Relaxed crystal structures

MoO3 (P63/m), relaxed in r2SCANh:
{"group": "P6_3/m", "cell": {"a": 10.711, "c": 3.686}, "sites": [["Mo", "6h", 0.6474, 0.1083, 0.25], ["O", "6h", 0.4221, 0.9212, 0.25], ["O", "6h", 0.7841, 0.284, 0.25], ["O", "6h", 0.7323, 0.0143, 0.25]]}

KMo4O8 (I4/m), relaxed in r2SCAN+U+rVV10:
{"group": "I4/m", "cell": {"a": 10.283, "c": 3.217}, "sites": [["K", "2b", 0, 0, 0.5], ["Mo", "8h", 0.3495, 0.1649, 0], ["O", "8h", 0.1521, 0.2022, 0], ["O", "8h", 0.5425, 0.1607, 0]]}

PbMoSbO4 (P42/m), relaxed in r2SCAN+U+rVV10:
{"group": "P4_2/m", "cell": {"a": 8.686, "c": 6.148}, "sites": [["Mo", "4i", 0, 0.5, 0.2521], ["Sb", "4j", 0.158, 0.1799, 0], ["Pb", "4j", 0.3434, 0.642, 0], ["O", "4j", 0.3827, 0.1325, 0], ["O", "4j", 0.0918, 0.6351, 0], ["O", "8k", 0.1796, 0.3331, 0.2355]]}

K2HfMo2O9 (P42/m), relaxed in r2SCAN+U+rVV10:
{"group": "P4_2/m", "cell": {"a": 8.82, "c": 8.323}, "sites": [["K", "4i", 0, 0.5, 0.223], ["Hf", "2e", 0, 0, 0.25], ["Mo", "4j", 0.2414, 0.1607, 0], ["O", "2a", 0, 0, 0], ["O", "8k", 0.2173, 0.0746, 0.2003], ["O", "4j", 0.1557, 0.3376, 0], ["O", "4j", 0.4353, 0.1827, 0]]}

K2ScMo2O8F (P42/m), relaxed in r2SCAN+U+rVV10:
{"group": "P4_2/m", "cell": {"a": 8.775, "c": 8.258}, "sites": [["K", "4i", 0, 0.5, 0.2267], ["Sc", "2e", 0, 0, 0.25], ["Mo", "4j", 0.2581, 0.1847, 0], ["F", "2a", 0, 0, 0], ["O", "8k", 0.2123, 0.0876, 0.1881], ["O", "4j", 0.1721, 0.3636, 0], ["O", "4j", 0.4543, 0.1972, 0]]}

Rb2Mo3O10 (Pnma), relaxed in r2SCAN+U+rVV10:
{"group": "Pnma", "cell": {"a": 13.25, "b": 7.563, "c": 9.117}, "sites": [["Rb", "4c", 0.2435, 0.25, 0.4085], ["Rb", "4c", 0.9105, 0.25, 0.4521], ["Mo", "8d", 0.0905, 0.0042, 0.1462], ["Mo", "4c", 0.1114, 0.25, 0.8443], ["O", "8d", 0.0733, 0.0137, 0.8998], ["O", "8d", 0.2196, 0.0066, 0.1299], ["O", "8d", 0.0702, 0.037, 0.3302], ["O", "4c", 0.072, 0.25, 0.0922], ["O", "4c", 0.9306, 0.25, 0.8686], ["O", "4c", 0.2386, 0.25, 0.8729], ["O", "4c", 0.0935, 0.25, 0.6578]]}

CsKMo3O10 (Pnma), relaxed in r2SCAN+U+rVV10:
{"group": "Pnma", "cell": {"a": 13.489, "b": 7.616, "c": 9.328}, "sites": [["Cs", "4c", 0.2452, 0.25, 0.4076], ["K", "4c", 0.9311, 0.25, 0.495], ["Mo", "8d", 0.0792, 0.0037, 0.1527], ["Mo", "4c", 0.1179, 0.25, 0.863], ["O", "8d", 0.077, 0.0154, 0.9124], ["O", "8d", 0.2058, -0.0054, 0.1502], ["O", "8d", 0.0507, 0.0396, 0.3307], ["O", "4c", 0.0681, 0.25, 0.0995], ["O", "4c", 0.9428, 0.25, 0.8603], ["O", "4c", 0.2415, 0.25, 0.9054], ["O", "4c", 0.1089, 0.25, 0.6795]]}

K2WMo2O10 (P212121), relaxed in r2SCAN+U+rVV10:
{"group": "P2_12_12_1", "cell": {"a": 12.753, "b": 7.565, "c": 9.009}, "sites": [["K", "4a", 0.2388, 0.2424, 0.6698], ["K", "4a", 0.9177, 0.2586, 0.7112], ["W", "4a", 0.0921, 0.0095, 0.3978], ["Mo", "4a", 0.0944, 0.5001, 0.3987], ["Mo", "4a", 0.1155, 0.2529, 0.0934], ["O", "4a", 0.0754, 0.0166, 0.1518], ["O", "4a", 0.0757, 0.4902, 0.1481], ["O", "4a", 0.2282, 0.0125, 0.3824], ["O", "4a", 0.2279, 0.4961, 0.3777], ["O", "4a", 0.0707, 0.0433, 0.5867], ["O", "4a", 0.0742, 0.4645, 0.5847], ["O", "4a", 0.0738, 0.2545, 0.343], ["O", "4a", 0.9277, 0.2542, 0.1164], ["O", "4a", 0.2473, 0.2533, 0.1222], ["O", "4a", 0.0951, 0.2504, 0.9055]]}

K4W3Mo3O20 (P21), relaxed in r2SCAN+U+rVV10:
{"group": "P2_1", "cell": {"a": 12.764, "b": 7.568, "c": 9.02, "beta": 90.09}, "sites": [["K", "2a", 0.2357, 0.2466, 0.4222], ["K", "2a", 0.917, 0.2542, 0.4602], ["K", "2a", 0.7387, 0.2538, 0.0809], ["K", "2a", 0.4182, 0.246, 0.038], ["W", "2a", 0.0926, 0.0078, 0.1473], ["W", "2a", 0.5927, 0.4942, 0.3521], ["W", "2a", 0.5935, 0.0035, 0.3523], ["Mo", "2a", 0.0941, 0.4988, 0.1484], ["Mo", "2a", 0.1153, 0.252, 0.8438], ["Mo", "2a", 0.6159, 0.2494, 0.6568], ["O", "2a", 0.0756, 0.0155, 0.902], ["O", "2a", 0.0754, 0.489, 0.8989], ["O", "2a", 0.2285, 0.0104, 0.1319], ["O", "2a", 0.2277, 0.4951, 0.1294], ["O", "2a", 0.0713, 0.0414, 0.336], ["O", "2a", 0.0729, 0.4636, 0.334], ["O", "2a", 0.0742, 0.253, 0.093], ["O", "2a", 0.9277, 0.2528, 0.8671], ["O", "2a", 0.2472, 0.2521, 0.8722], ["O", "2a", 0.0942, 0.2493, 0.6563], ["O", "2a", 0.5749, 0.4858, 0.5993], ["O", "2a", 0.5752, 0.0125, 0.5997], ["O", "2a", 0.7283, 0.49, 0.3694], ["O", "2a", 0.7288, 0.0075, 0.3715], ["O", "2a", 0.5718, 0.4604, 0.1638], ["O", "2a", 0.5735, 0.0374, 0.1639], ["O", "2a", 0.5736, 0.2489, 0.4067], ["O", "2a", 0.4275, 0.2489, 0.6333], ["O", "2a", 0.7474, 0.2489, 0.6285], ["O", "2a", 0.5955, 0.249, 0.8441]]}

KNaWMo2O10 (P212121), relaxed in r2SCAN+U+rVV10:
{"group": "P2_12_12_1", "cell": {"a": 12.342, "b": 7.581, "c": 8.91}, "sites": [["K", "4a", 0.2467, 0.2431, 0.6699], ["Na", "4a", 0.9529, 0.2553, 0.7582], ["W", "4a", 0.0833, 0.0093, 0.4119], ["Mo", "4a", 0.0853, 0.499, 0.4126], ["Mo", "4a", 0.1301, 0.252, 0.1103], ["O", "4a", 0.084, 0.0165, 0.1625], ["O", "4a", 0.0847, 0.4886, 0.159], ["O", "4a", 0.2236, 0.0097, 0.4098], ["O", "4a", 0.2234, 0.4965, 0.4054], ["O", "4a", 0.0518, 0.0471, 0.6006], ["O", "4a", 0.0546, 0.4583, 0.5981], ["O", "4a", 0.0684, 0.2534, 0.3522], ["O", "4a", 0.9359, 0.2535, 0.1025], ["O", "4a", 0.265, 0.2524, 0.154], ["O", "4a", 0.115, 0.2505, 0.919]]}

KNaMo3O10 (Pnma), relaxed in r2SCAN+U:
{"group": "Pnma", "cell": {"a": 12.563, "b": 7.597, "c": 8.983}, "sites": [["K", "4c", 0.2473, 0.25, 0.4223], ["Na", "4c", 0.9547, 0.25, 0.514], ["Mo", "8d", 0.0816, 0.0051, 0.1629], ["Mo", "4c", 0.1288, 0.25, 0.8625], ["O", "8d", 0.0838, 0.0147, 0.9113], ["O", "8d", 0.2174, 0.0011, 0.1578], ["O", "8d", 0.0513, 0.0446, 0.3476], ["O", "4c", 0.068, 0.25, 0.1035], ["O", "4c", 0.9395, 0.25, 0.8508], ["O", "4c", 0.2612, 0.25, 0.9086], ["O", "4c", 0.1169, 0.25, 0.6719]]}

KAgMo3O10 (Pnma), relaxed in r2SCAN+U:
{"group": "Pnma", "cell": {"a": 12.405, "b": 7.588, "c": 9.005}, "sites": [["K", "4c", 0.2456, 0.25, 0.4259], ["Ag", "4c", 0.942, 0.25, 0.4893], ["Mo", "8d", 0.0792, 0.0051, 0.1658], ["Mo", "4c", 0.1321, 0.25, 0.8674], ["O", "8d", 0.0867, 0.0147, 0.9152], ["O", "8d", 0.2167, 0.0034, 0.1663], ["O", "8d", 0.0447, 0.0422, 0.3502], ["O", "4c", 0.0653, 0.25, 0.1077], ["O", "4c", 0.9422, 0.25, 0.8518], ["O", "4c", 0.2663, 0.25, 0.9186], ["O", "4c", 0.1233, 0.25, 0.6779]]}

K4W3Mo3O20 (P21/m), relaxed in r2SCAN+U+rVV10:
{"group": "P2_1/m", "cell": {"a": 12.77, "b": 7.57, "c": 9.025, "beta": 90.1}, "sites": [["K", "2e", 0.2338, 0.25, 0.421], ["K", "2e", 0.9165, 0.25, 0.4619], ["K", "2e", 0.7406, 0.25, 0.0782], ["K", "2e", 0.4198, 0.25, 0.0353], ["Mo", "4f", 0.093, 0.0047, 0.1483], ["Mo", "2e", 0.1153, 0.25, 0.8451], ["W", "4f", 0.5936, 0.0046, 0.3524], ["W", "2e", 0.6154, 0.25, 0.6566], ["O", "4f", 0.0763, 0.0135, 0.9007], ["O", "4f", 0.227, 0.0094, 0.1322], ["O", "4f", 0.0703, 0.04, 0.3338], ["O", "2e", 0.0734, 0.25, 0.0927], ["O", "2e", 0.9276, 0.25, 0.8671], ["O", "2e", 0.2474, 0.25, 0.8731], ["O", "2e", 0.0941, 0.25, 0.6572], ["O", "4f", 0.575, 0.0127, 0.6002], ["O", "4f", 0.7286, 0.0058, 0.3716], ["O", "4f", 0.5737, 0.0409, 0.1646], ["O", "2e", 0.5751, 0.25, 0.4094], ["O", "2e", 0.4294, 0.25, 0.6344], ["O", "2e", 0.7485, 0.25, 0.6289], ["O", "2e", 0.596, 0.25, 0.8464]]}
